Relaxed point defects in Ru2TaWO8 (Imm2)

Each is one defect in a periodic cell, named by the atoms that it adds and removes. Nearby atoms may have rearranged, and its site needn't be the most stable one. Unless it was free, the lattice is the bulk crystal's, which may come from another functional.

One O vacancy (O47Ru12Ta6W6, net moment 6 μB), relaxed in r2SCAN:
71
Lattice="6.7833 6.7775 0 -3.3916 -3.3888 8.638 3.3916 -10.1663 2.8793" pbc="T T T"
Ru 0.012 -0.024 0.018
Ta 3.389 3.366 0.111
O 1.978 -3.415 1.418
O 4.8 3.387 1.408
Ru 6.778 3.369 1.414
O 1.437 -0.005 1.532
O 5.347 -0.043 1.526
W 3.396 -0.009 1.669
O 3.443 -8.229 2.819
O 3.348 -5.333 2.858
Ru 3.382 -3.396 2.915
O 3.376 -1.453 2.871
O 3.414 1.456 2.853
O 6.779 -4.725 3.026
O 6.779 -2.1 2.99
O 0.008 -2.046 3.008
Ta 0 0.001 3.018
Ta 6.783 0.042 3
O 6.781 2.048 2.981
O 1.405 -6.805 4.293
Ru 3.389 -6.79 4.274
O 5.369 -6.771 4.283
Ru 3.391 0.017 4.29
O 5.387 -0.019 4.295
O 1.396 0.145 4.318
O 1.949 -3.374 4.417
O 4.803 -3.384 4.433
O 8.759 -3.387 4.423
O 4.833 3.4 4.405
W 6.782 -3.357 4.504
W 0.008 -3.298 4.588
O 0.009 -4.805 5.745
O 6.793 -4.818 5.724
O 6.771 -1.924 5.739
O 3.406 -8.118 5.811
Ru 0.009 -6.769 5.802
Ru 6.781 -6.768 5.78
O -0.002 -1.873 5.751
O 3.373 -5.491 5.861
Ta 3.397 -3.565 5.902
O 3.364 -1.293 5.883
O 3.44 1.332 5.872
Ta 3.4 3.376 5.886
O 1.998 -10.02 7.194
O -1.969 -3.386 7.17
Ru 0.005 -3.367 7.171
O 1.972 -3.413 7.18
O 4.806 -3.442 7.172
Ru 6.79 -3.369 7.161
O 1.457 -6.882 7.305
O 5.339 -6.863 7.295
O 5.349 -0.009 7.312
O 1.401 0.186 7.278
W 3.367 -0.051 7.38
W 3.393 -7.048 7.493
Ru 3.393 -9.472 8.618
O 3.393 -5.508 8.631
O 3.342 -1.494 8.587
O 3.419 1.417 8.625
O -0.044 -8.843 8.749
O 6.802 -4.716 8.741
Ru 3.385 -3.486 8.655
O 0.003 -2.048 8.747
Ta -0.015 -6.758 8.761
O 0.007 -4.722 8.753
Ru 3.388 -6.959 10.01
O 1.4 -6.855 10.059
O 5.377 -6.849 10.052
O 1.985 -9.989 10.15
O 4.825 -3.436 10.171
W 0.008 -10.157 10.263
